Relaxed structures: R-3m KSmS2(10-14) on P-4m2 Si3Ge(210) [diamond structure (310)]

4 cells of KSmS2(10-14) on 3 of Si3Ge(210), with [20-2-1] along [1-20]; the film is strained by +0.2% and −0.6% in the plane and +0.3% along its normal. The learned potential PET-MAD placed the film on the substrate, for up to three pairs of terminations. DFT then relaxed up to 6 Å on each side of the interface, with the rest of the substrate held and the rest of the film rigid, and the same atoms of each slab alone.

The strained slab of R-3m KSmS2(10-14) alone (28 K, 56 S and 28 Sm atoms), relaxed in r2SCAN+rVV10:
112
Lattice="0 8.6493 0 -16.4879 0 0 0 0 32" pbc="T T F"
S -13.977 1.864 6.892
S -9.855 1.864 6.892
S -5.733 1.864 6.892
S -1.611 1.864 6.892
K -16.037 8.057 6.897
K -11.916 8.057 6.897
K -7.793 8.056 6.899
K -3.672 8.057 6.896
Sm -16.038 3.641 7.239
Sm -11.916 3.641 7.239
Sm -7.794 3.641 7.239
Sm -3.672 3.641 7.239
S -13.977 5.595 7.207
S -9.855 5.595 7.208
S -5.733 5.595 7.208
S -1.611 5.595 7.207
S -16.038 3.766 9.923
S -11.916 3.766 9.923
S -7.794 3.766 9.923
S -3.672 3.766 9.923
K -13.977 1.333 10.025
K -9.855 1.332 10.024
K -5.734 1.332 10.024
K -1.611 1.332 10.024
Sm -13.977 5.717 10.005
Sm -9.855 5.717 10.005
Sm -5.733 5.717 10.005
Sm -1.611 5.717 10.005
S -16.038 7.599 10.18
S -11.916 7.599 10.179
S -7.794 7.599 10.179
S -3.672 7.599 10.18
S -13.977 5.678 12.837
S -9.855 5.678 12.837
S -5.733 5.678 12.837
S -1.611 5.678 12.837
K -16.038 3.267 13.006
K -11.916 3.267 13.006
K -7.794 3.267 13.006
K -3.672 3.267 13.006
Sm -16.038 7.592 13.006
Sm -11.916 7.592 13.006
Sm -7.794 7.592 13.006
Sm -3.672 7.592 13.006
S -13.977 0.856 13.176
S -9.855 0.856 13.176
S -5.733 0.856 13.176
S -1.611 0.856 13.176
S -16.038 7.613 15.831
S -11.916 7.613 15.831
S -7.794 7.613 15.831
S -3.672 7.613 15.831
Sm -13.977 0.878 16
Sm -9.855 0.878 16
Sm -5.733 0.878 16
Sm -1.611 0.878 16
K -13.977 5.202 16
K -9.855 5.202 16
K -5.733 5.202 16
K -1.611 5.202 16
S -16.038 2.791 16.17
S -11.916 2.791 16.17
S -7.794 2.791 16.17
S -3.672 2.791 16.17
S -13.977 0.899 18.825
S -9.855 0.899 18.825
S -5.733 0.899 18.825
S -1.611 0.899 18.825
Sm -16.038 2.813 18.995
Sm -11.916 2.813 18.995
Sm -7.794 2.813 18.995
Sm -3.672 2.813 18.995
K -16.038 7.137 18.995
K -11.916 7.137 18.995
K -7.794 7.137 18.995
K -3.672 7.137 18.995
S -13.977 4.726 19.164
S -9.855 4.726 19.164
S -5.733 4.726 19.164
S -1.611 4.726 19.164
S -16.04 2.83 21.742
S -11.918 2.83 21.742
S -7.796 2.83 21.742
S -3.674 2.83 21.742
K -13.977 0.403 21.936
K -9.855 0.403 21.936
K -5.733 0.403 21.936
K -1.611 0.403 21.936
Sm -13.978 4.676 21.926
Sm -9.856 4.676 21.926
Sm -5.734 4.676 21.926
Sm -1.612 4.676 21.926
S -16.039 6.573 22.013
S -11.917 6.573 22.013
S -7.795 6.573 22.013
S -3.673 6.573 22.013
Sm -16.038 6.696 24.644
Sm -11.916 6.696 24.644
Sm -7.794 6.696 24.644
Sm -3.672 6.696 24.644
S -13.977 4.785 24.667
S -9.855 4.785 24.667
S -5.733 4.785 24.667
S -1.611 4.785 24.667
K -16.034 2.284 24.996
K -11.912 2.284 24.996
K -7.79 2.284 24.996
K -3.668 2.284 24.996
S -13.975 8.414 25.019
S -9.853 8.414 25.019
S -5.731 8.414 25.019
S -1.609 8.414 25.019
